Relaxed structures: P4/mmm TiAl(110) on P-6m2 WC(10-10)

1 cell of TiAl(110) on 2 of WC(10-10), with [001] along [1-213]; the film is strained by +2.8% and −0.7% in the plane and −1.0% along its normal. The learned potential PET-MAD placed the film on the substrate, for up to three pairs of terminations. DFT then relaxed up to 6 Å on each side of the interface, with the rest of the substrate held and the rest of the film rigid, and the same atoms of each slab alone.

The interface (6 Al, 10 C, 6 Ti and 10 W atoms), relaxed in r2SCAN+rVV10:
32
Lattice="2.8329 2.9049 0 -2.8329 2.9049 0 0 0 35.84" pbc="T T F"
W -0.002 2.905 6.788
W 2.83 2.905 6.788
C 1.413 1.452 7.514
C 1.413 4.357 7.514
W -0.001 1.452 9.219
W -0.002 4.357 9.219
C -1.421 2.905 10.075
C 1.411 2.905 10.075
W 0 0 11.749
W 0 2.905 11.749
C -1.416 1.453 12.587
C 1.416 1.453 12.587
W 0 1.452 14.262
W 0 4.357 14.266
C -1.416 2.905 15.103
C 1.417 2.905 15.105
W 0 2.909 16.783
W 0.001 5.806 16.783
C -1.394 4.346 17.611
C 1.395 4.368 17.611
Al 0.002 1.452 19.233
Ti 0.003 4.357 19.271
Al -1.414 2.905 21.323
Ti 1.419 2.905 21.38
Al 0.003 1.452 23.284
Ti 0.003 4.357 23.323
Al -1.414 2.904 25.263
Ti 1.42 2.905 25.261
Al 0.002 1.451 27.247
Ti 0.002 4.354 27.202
Al -1.418 2.904 29.16
Ti 1.416 2.903 29.154

The strained slab of P4/mmm TiAl(110) alone (6 Al and 6 Ti atoms), relaxed in r2SCAN+rVV10:
12
Lattice="2.8329 2.9049 0 -2.8329 2.9049 0 0 0 23.04" pbc="T T F"
Al 0.004 1.451 6.643
Ti 0.004 4.356 6.657
Al -1.411 2.903 8.532
Ti 1.422 2.902 8.599
Al 0.006 1.449 10.529
Ti 0.006 4.354 10.54
Al -1.41 2.901 12.488
Ti 1.424 2.902 12.486
Ti 0.006 4.352 14.427
Al 0.006 1.448 14.472
Al -1.414 2.901 16.384
Ti 1.42 2.9 16.379
